Relaxed crystal structures

Ir2Si (R-3m), relaxed in r2SCAN:
{"group": "R-3m", "cell": {"a": 3.996, "c": 19.235}, "sites": [["Ir", "3a", 0, 0, 0], ["Ir", "3b", 0, 0, 0.5], ["Ir", "6c", 0, 0, 0.2474], ["Si", "6c", 0, 0, 0.379]]}

Ir3Si2 (P-3m1), no spin, relaxed in r2SCAN:
{"group": "P-3m1", "cell": {"a": 3.976, "c": 5.153}, "sites": [["Ir", "1a", 0, 0, 0], ["Ir", "2d", "1/3", "2/3", 0.6727], ["Si", "2d", "1/3", "2/3", 0.2049]]}

Ir2Ga (P4/mmm), relaxed in r2SCAN:
{"group": "P4/mmm", "cell": {"a": 2.791, "c": 10.839}, "sites": [["Ir", "1a", 0, 0, 0], ["Ga", "2h", 0.5, 0.5, 0.1607], ["Ir", "2g", 0, 0, 0.3283], ["Ir", "1d", 0.5, 0.5, 0.5]]}

Ir2Si (P63/mmc), no spin, relaxed in r2SCAN:
{"group": "P6_3/mmc", "cell": {"a": 4.154, "c": 5.454}, "sites": [["Ir", "2a", 0, 0, 0], ["Ir", "2c", "1/3", "2/3", 0.25], ["Si", "2d", "1/3", "2/3", 0.75]]}

Ir2Si (P-62m), no spin, relaxed in r2SCAN:
{"group": "P-62m", "cell": {"a": 6.177, "c": 3.786}, "sites": [["Ir", "3f", 0.2642, 0, 0], ["Ir", "3g", 0.6082, 0, 0.5], ["Si", "2c", "1/3", "2/3", 0], ["Si", "1b", 0, 0, 0.5]]}

Ir2Ga (P2/m), relaxed in r2SCAN:
{"group": "P2/m", "cell": {"a": 4.561, "b": 2.837, "c": 13.246, "beta": 98.91}, "sites": [["Ir", "2m", 0.2263, 0, 0.0757], ["Ir", "2n", 0.7275, 0.5, 0.0948], ["Ir", "2m", 0.5947, 0, 0.2593], ["Ir", "2m", 0.2, 0, 0.417], ["Ga", "2n", 0.1171, 0.5, 0.2484], ["Ga", "2n", 0.7087, 0.5, 0.4202]]}

Ir2Ga (Pmm2), no spin, relaxed in r2SCAN:
{"group": "Pmm2", "cell": {"a": 2.815, "b": 13.088, "c": 4.587}, "sites": [["Ir", "1a", 0, 0, 0.97], ["Ga", "1c", 0.5, 0, 0.4654], ["Ir", "2g", 0, 0.1613, 0.5928], ["Ir", "2h", 0.5, 0.1736, 0.0952], ["Ir", "2g", 0, 0.3407, 0.286], ["Ga", "2h", 0.5, 0.3302, 0.7663], ["Ir", "1b", 0, 0.5, 0.7648], ["Ga", "1d", 0.5, 0.5, 0.2526]]}

Ir2Ga (P2/m), no spin, relaxed in r2SCAN:
{"group": "P2/m", "cell": {"a": 4.575, "b": 2.817, "c": 13.349, "beta": 100.62}, "sites": [["Ir", "1a", 0, 0, 0], ["Ga", "1e", 0.5, 0.5, 0], ["Ir", "2m", 0.4768, 0, 0.16], ["Ir", "2n", -0.0181, 0.5, 0.1744], ["Ir", "2m", 0.8803, 0, 0.3412], ["Ga", "2n", 0.3955, 0.5, 0.3301], ["Ir", "1g", 0.5, 0, 0.5], ["Ga", "1f", 0, 0.5, 0.5]]}

Ir2Si (P4/nmm), relaxed in r2SCAN:
{"group": "P4/nmm", "origin": 2, "cell": {"a": 3.808, "c": 5.92}, "sites": [["Ir", "2a", 0.75, 0.25, 0], ["Ir", "2c", 0.25, 0.25, 0.3637], ["Si", "2c", 0.25, 0.25, 0.7478]]}

Ir2Si (P2/m), relaxed in r2SCAN:
{"group": "P2/m", "cell": {"a": 4.646, "b": 2.807, "c": 6.237, "beta": 95.07}, "sites": [["Ir", "1a", 0, 0, 0], ["Ir", "1e", 0.5, 0.5, 0], ["Ir", "2m", 0.2651, 0, 0.6301], ["Si", "2n", 0.2086, 0.5, 0.3137]]}
